Relaxed surfaces of Cs4TlBi3 (P21/c)

Miller indices refer to the conventional cell with roughly a = 10.8 Å, b = 15.4 Å, c = 9.7 Å, beta = 115.2°. A slab's termination, or an adsorbate's site, needn't be the most stable one. Unless it was free, the lattice is the bulk crystal's, which may come from another functional.

A (011) slab (36 Bi, 48 Cs and 12 Tl atoms), relaxed in r2SCAN+rVV10 with the first 26 atoms held:
96
Lattice="11.0119 0 0 4.0797 17.4321 0 0 0 38.9485" pbc="T T F"
Bi 10.998 2.319 16.714
Cs 4.17 8.607 16.885
Bi 9.884 15.155 17.438
Bi 11.839 10.497 17.629
Cs 11.417 6.224 17.668
Cs 3.917 13.053 18.193
Cs 3.79 1.44 18.255
Bi 7.844 8.024 18.37
Cs 7.908 4.053 18.675
Cs 13.457 16.643 18.67
Bi 4 5.122 18.813
Bi 7.825 13.692 19.061
Tl 9.331 10.504 19.486
Tl 0.454 1.933 19.765
Bi 6.039 16.177 20.19
Bi 5.785 7.315 20.437
Cs 12.889 8.383 20.575
Cs 11.419 13.226 20.58
Bi 1.94 4.413 20.88
Cs 5.995 10.997 20.995
Cs 9.948 16.816 21.057
Bi 8.958 1.94 21.621
Cs 9.38 6.212 21.582
Bi 3.98 14.714 21.813
Cs 5.615 3.829 22.365
Bi 9.799 10.117 22.536
Cs 12.828 15.875 8.311
Tl 6.86 8.695 8.392
Cs 6.362 3.308 8.471
Tl 1.18 0.543 8.785
Cs 8.311 12.84 8.945
Bi 4.482 7.027 9.162
Cs 4.17 11.157 9.577
Bi 9.927 2.283 9.707
Bi 5.13 15.158 10.015
Cs 11.559 8.688 10.407
Cs 8.35 17.425 10.589
Bi 11.779 12.731 10.674
Cs 2.559 3.985 10.962
Cs 7.798 6.005 11.124
Bi 7.773 9.812 11.157
Bi 7.975 0.654 11.32
Tl 13.58 14.898 11.895
Tl 4.092 7.34 12.076
Bi 6.146 2.927 12.474
Bi 9.856 11.772 12.765
Cs 6.004 12.939 12.946
Cs 0.473 0.272 13.029
Cs 10.043 3.745 13.388
Cs 10.136 15.448 13.376
Bi 6.069 9.014 13.467
Cs 13.393 10.685 13.839
Bi 1.858 6.515 13.86
Bi 3.988 1.654 14.129
Cs 9.741 8.427 14.789
Bi 13.905 14.586 14.925
Cs 5.713 5.423 15.314
Cs 7.684 0.699 15.393
Tl 2.491 3.909 15.751
Tl 11.353 12.95 15.756
Cs 8.021 11.491 16.12
Cs 6.23 16.163 16.226
Cs 1.626 1.094 23.064
Cs 7.615 13.661 23.122
Tl 13.478 16.867 23.412
Tl 7.302 8.531 23.502
Cs 4.028 6.964 23.87
Cs 13.232 11.663 23.922
Bi 11.003 15.197 24.352
Cs 10.976 4.077 24.572
Bi 5.893 10.754 25.13
Bi 7.699 5.845 25.202
Cs 7.293 1.81 25.313
Bi 3.64 3.479 25.822
Cs 11.024 8.376 25.773
Cs 7.523 16.997 25.943
Cs 3.626 14.382 26.152
Bi 10.751 0.653 26.448
Cs 9.581 12.08 26.365
Bi 3.9 9.279 26.846
Tl 5.608 5.217 27.271
Tl 10.841 15.674 27.265
Bi 1.646 2.601 27.925
Bi 13.132 11.427 28.005
Cs 7.593 8.344 28.105
Cs 2.129 6.213 28.642
Bi 12.829 17.339 28.625
Cs 9.068 3.889 28.832
Cs 6.178 11.964 28.818
Bi 8.522 15.019 28.925
Bi 11.08 9.743 29.409
Cs 5.139 1.724 29.563
Cs 5.357 16.817 29.956
Bi 5.677 5.661 30.113
Cs 11.474 13.483 30.703
Cs 3.614 9.054 30.846

A (031) slab (36 Bi, 48 Cs and 12 Tl atoms), relaxed in r2SCAN+rVV10 with the first 36 atoms held:
96
Lattice="11.0119 0 0 1.2273 30.4862 0 0 0 29.2972" pbc="T T F"
Tl 10.558 22.726 12.392
Cs 7.437 29.273 12.385
Cs 5.144 25.58 12.547
Cs 3.015 4.615 12.551
Cs 0.723 0.922 12.713
Tl 8.613 7.469 12.706
Cs 5.055 9.85 12.823
Bi 11.112 27.778 12.944
Cs 8.564 12.234 13.036
Bi 1.147 10.706 13.477
Cs 1.317 14.689 13.55
Bi 9.052 25.7 13.618
Cs 7.222 22.398 13.946
Bi 6.105 6.547 14.318
Cs 5.182 17.509 14.285
Bi 4.992 13.441 14.544
Bi 4.066 1.634 14.615
Tl 6.573 3.49 14.653
Cs 1.635 24.536 14.701
Tl 8.518 19.01 14.803
Bi 11.026 20.866 14.841
Cs 3.672 28.45 14.755
Bi 10.1 9.059 14.912
Bi 8.986 15.953 15.138
Cs 9.909 4.992 15.172
Cs 7.869 0.102 15.51
Bi 7.267 27.287 15.838
Cs 2.763 7.811 15.907
Bi 2.933 11.794 15.98
Cs 6.527 10.266 16.42
Bi 5.207 25.209 16.512
Cs 10.036 12.651 16.633
Tl 6.478 15.031 16.75
Cs 3.357 21.578 16.743
Cs 1.064 17.886 16.905
Cs 11.175 27.406 16.909
Cs 8.475 12.146 7.528
Cs 10.242 6.451 7.878
Cs 4.716 8.519 8.195
Cs 8.5 17.765 8.223
Tl 1.019 16.307 8.522
Cs 1.457 20.272 8.528
Bi 2.951 5.427 8.779
Cs 5.463 22.441 9.033
Bi 0.851 3.346 9.24
Bi 4.992 18.569 9.227
Cs 11.471 30.366 9.371
Cs 4.307 1.649 9.829
Cs 9.601 25.229 9.819
Bi 10.253 14.271 10.004
Bi 8.171 9.373 10.13
Bi 8.983 21.26 10.118
Tl 10.927 11.145 10.248
Cs 6.61 5.479 10.438
Cs 3.058 13.09 10.483
Bi 3.966 28.708 10.492
Bi 2.07 23.688 10.716
Bi 3.027 16.918 10.774
Tl 2.027 26.65 10.972
Cs 0.87 7.725 11.236
Cs 6.791 15.558 11.464
Bi 6.849 19.607 11.495
Bi 10.188 4.369 11.591
Cs 10.437 18.01 11.991
Bi 8.051 2.322 12.088
Cs 3.063 20.424 12.341
Cs 1.072 2.09 17.127
Tl 5.821 30.249 17.054
Cs 8.945 23.72 17.157
Bi 7.002 20.186 17.345
Cs 4.699 4.487 17.488
Bi 4.817 18.172 17.79
Bi 8.291 2.897 17.945
Cs 8.404 7.037 18.057
Tl 3.299 26.347 18.491
Bi 1.089 5.635 18.651
Bi 3.276 29.304 18.73
Cs 3.55 14.781 19.041
Bi 1.377 24.279 18.987
Cs 1.23 9.552 19.112
Bi 7.139 13.088 19.153
Cs 8.262 17.037 19.19
Bi 6.168 1.243 19.33
Bi 4.913 8.148 19.364
Tl 4.569 11.256 19.527
Cs 10.844 20.874 19.682
Cs 6.74 27.757 19.653
Cs 4.826 22.494 20.134
Bi 10.162 3.947 20.18
Bi 3.342 18.819 20.37
Cs 9.688 0.08 20.451
Bi 0.892 17.22 20.627
Cs 2.692 2.275 20.934
Tl 3.157 6.204 20.887
Cs 6.707 4.885 21.323
Cs 9.924 14.135 21.653

A (110) slab (24 Bi, 32 Cs and 8 Tl atoms), relaxed in r2SCAN+rVV10 with the first 26 atoms held:
64
Lattice="9.7384 0 0 -4.6132 18.0462 0 0 0 32.0593" pbc="T T F"
Tl 1.183 4.003 12.416
Bi 2.075 1.074 12.893
Cs -2.767 14.821 12.963
Bi 3.552 5.905 13.082
Bi -1.307 10.824 13.985
Cs 3.453 17.969 14.031
Cs 2.103 13.06 14.135
Bi 8.421 4.105 14.28
Cs 2.44 9.331 14.608
Bi 5.625 11.727 14.553
Cs 6.39 7.544 14.953
Cs 4.78 2.759 15.302
Cs -0.497 16.961 15.545
Cs 1.521 5.2 16.514
Cs 0.857 1.355 16.757
Cs 4.372 14.617 17.106
Bi 5.137 10.433 17.506
Cs -1.416 12.83 17.451
Bi 6.954 0.009 17.779
Cs -1.079 9.1 17.925
Cs 7.309 4.191 18.029
Bi 2.331 11.337 18.074
Bi -2.528 16.255 18.978
Cs 3.79 7.34 19.096
Bi 3.562 3.04 19.166
Tl 4.454 0.111 19.644
Cs -0.896 9.031 8.46
Cs 1.469 13.3 8.457
Cs 1.393 17.409 8.507
Bi 0.171 4.916 9.349
Cs 3.361 7.292 9.345
Bi -2.717 12.539 9.408
Cs 3.532 3.411 9.644
Cs -2.744 16.594 9.629
Bi 7.052 5.691 9.721
Cs 8.406 1.852 10.718
Bi 2.067 10.56 10.848
Bi 3.561 15.514 10.919
Tl 4.507 12.563 11.294
Tl -0.471 12.22 11.393
Cs 5.855 9.275 11.486
Bi 0.671 15.556 11.772
Bi 4.893 0.786 11.896
Cs -0.114 7.401 12.243
Tl 6.064 4.233 12.25
Cs 1.138 14.76 19.816
Tl 4.698 17.927 19.809
Bi 0.744 3.328 20.163
Bi 0.353 6.604 20.287
Cs 4.907 12.885 20.573
Tl 1.495 9.941 20.666
Tl 6.255 9.597 20.766
Bi 7.202 6.646 21.14
Bi -1.043 11.601 21.211
Cs 6.969 2.262 21.341
Bi 3.71 16.47 22.339
Cs 2.105 0.704 22.415
Cs 3.767 5.567 22.431
Bi 3.741 9.622 22.652
Cs -2.337 14.869 22.715
Bi 0.853 17.245 22.71
Cs -0.369 4.752 23.553
Cs -0.445 8.861 23.602
Cs 1.92 13.13 23.599

A (12-1) slab (24 Bi, 32 Cs and 8 Tl atoms), relaxed in r2SCAN+rVV10 with the first 30 atoms held:
64
Lattice="11.2359 0 0 2.3519 22.9369 0 0 0 29.6686" pbc="T T F"
Cs 4.098 6.154 12.458
Tl 3.64 13.581 12.474
Cs 7.831 17.988 12.562
Bi 5.237 21.015 12.619
Cs 11.71 17.135 12.88
Bi 5.666 2.564 13.337
Cs 7.978 5.717 13.258
Bi 0.664 4.495 13.407
Bi 4.323 16.374 13.63
Cs 7.092 13.386 13.866
Cs 9.155 1.719 14.502
Cs 11.096 13.239 14.457
Bi 10.239 20.81 14.541
Cs 1.923 1.113 14.563
Tl 7.727 22.644 14.558
Cs 9.313 8.726 15.106
Tl 5.861 10.132 15.11
Bi 3.349 11.966 15.128
Cs 2.081 8.12 15.167
Cs 2.492 19.537 15.211
Cs 6.496 19.391 15.803
Bi 9.265 16.403 16.038
Bi 10.572 5.344 16.262
Bi 5.57 7.276 16.332
Cs 3.258 4.122 16.411
Cs 1.877 15.641 16.788
Bi 8.351 11.761 17.049
Cs 5.757 14.788 17.107
Cs 7.138 3.686 17.211
Tl 9.948 19.196 17.195
Cs 2.133 20.218 7.949
Cs 6.609 19.787 8.794
Cs 9.166 14.873 9.165
Cs 4.481 14.982 9.199
Tl 12.647 16.888 9.336
Bi 10.198 18.677 9.456
Cs 9.842 10.193 10.389
Bi 4.64 22.871 10.361
Bi 6.07 12.057 10.642
Bi 12.319 13.851 10.729
Cs 8.593 22.513 10.939
Tl 3.313 2.732 11.189
Cs 2.798 10.221 11.248
Bi 4.061 18.348 11.353
Cs 12.576 21.22 11.629
Bi 11.523 7.038 11.957
Bi 6.564 9.621 12.238
Bi 4.672 0.218 17.43
Bi 10.949 2.802 17.711
Cs 12.247 11.556 18.04
Bi 9.526 14.428 18.316
Cs 10.79 22.555 18.42
Tl 7.923 7.108 18.479
Cs 4.994 10.263 18.729
Bi 12.505 18.925 18.939
Bi 7.518 20.719 19.026
Bi 8.948 9.906 19.307
Cs 3.745 22.583 19.279
Bi 3.39 14.1 20.212
Tl 12.177 15.888 20.332
Cs 9.107 17.795 20.47
Cs 4.421 17.903 20.504
Cs 6.978 12.989 20.875
Cs 11.455 12.559 21.719

A (13-2) slab (36 Bi, 48 Cs and 12 Tl atoms), relaxed in r2SCAN+rVV10 with the first 40 atoms held:
96
Lattice="20.0045 0 0 9.6284 20.9506 0 0 0 28.1848" pbc="T T F"
Bi 15.244 9.517 11.935
Cs 19.44 9.597 11.887
Bi 7.988 14.74 12.181
Cs 11.981 15.067 12.205
Cs 17.652 16.656 12.49
Bi 21.645 16.983 12.513
Cs 0.564 1.176 12.808
Bi 4.76 1.255 12.76
Bi 11.892 3.492 12.976
Cs 26.929 18.487 13.014
Cs 22.833 7.824 13.208
Cs 7.899 3.525 13.302
Bi 19.016 13.007 13.337
Cs 15.232 5.768 13.371
Bi 5.242 11.068 13.442
Cs 9.438 11.113 13.361
Bi 19.14 6.174 13.484
Cs 15.108 13.131 13.74
Tl 22.847 19.564 13.735
Tl 12.845 19.755 13.921
Tl 6.91 8.575 14.264
Tl 16.913 8.766 14.45
Cs 24.652 15.199 14.445
Bi 10.991 1.206 14.701
Bi 14.513 17.262 14.743
Cs 14.899 1.611 14.814
Bi 20.744 15.323 14.847
Cs 10.317 17.217 14.824
Cs 2.228 3.855 14.883
Cs 16.927 20.507 14.977
Bi 18.239 3.887 15.208
Cs 12.831 9.843 15.171
Bi 5.366 6.124 15.425
Cs 9.563 6.204 15.377
Bi 18.115 11.348 15.672
Cs 22.107 11.674 15.695
Cs 7.775 13.263 15.98
Bi 11.767 13.59 16.003
Cs 20.319 18.733 16.298
Bi 24.516 18.813 16.25
Cs 12.26 16.851 8.099
Cs 8.958 13.143 8.51
Cs 27.544 20.214 8.753
Cs 18.654 14.621 9.02
Bi 11.285 20.535 9.103
Bi 14.826 4.45 9.169
Cs 13.102 11.099 9.385
Cs 17.614 6.991 9.491
Bi 21.726 7.261 9.583
Cs 5.236 9.045 9.712
Bi 15.052 14.475 9.888
Tl 3.491 1.807 9.964
Bi 8.902 9.805 9.974
Bi 8.836 16.617 9.959
Cs 24.865 16.624 10.134
Cs 11.923 6.668 10.523
Tl 16.822 11.98 10.645
Cs 14.489 18.777 10.787
Tl 13.838 2.501 10.932
Tl 6.427 12.282 10.907
Cs 20.527 20.895 11.025
Cs 17.658 2.901 11.128
Bi 20.853 4.985 11.144
Cs 4.858 5.055 11.101
Bi 24.378 20.643 11.242
Bi 10.511 18.765 11.379
Cs 22.506 13.171 11.676
Bi 8.317 7.544 11.788
Bi 11.438 20.786 16.397
Cs 17.254 15.159 16.509
Bi 9.244 9.566 16.806
Bi 15.382 7.687 16.943
Bi 9.279 2.394 17.041
Cs 5.269 2.325 17.083
Cs 12.474 4.479 17.057
Cs 19.233 7.436 17.159
Tl 16.293 4.879 17.253
Tl 13.328 16.048 17.278
Cs 5.267 9.553 17.398
Tl 22.938 16.35 17.54
Cs 18.209 0.711 17.662
Cs 14.895 11.706 18.051
Tl 6.636 5.573 18.221
Bi 10.919 11.714 18.226
Bi 10.853 18.526 18.211
Bi 24.708 13.855 18.297
Cs 14.52 19.285 18.472
Bi 8.406 0.118 18.602
Cs 12.517 0.389 18.694
Cs 26.658 17.232 18.799
Bi 15.305 2.93 19.016
Bi 8.47 7.796 19.081
Cs 21.106 13.709 19.165
Cs 12.216 8.116 19.432
Cs 10.797 15.187 19.675
Cs 7.496 11.479 20.086
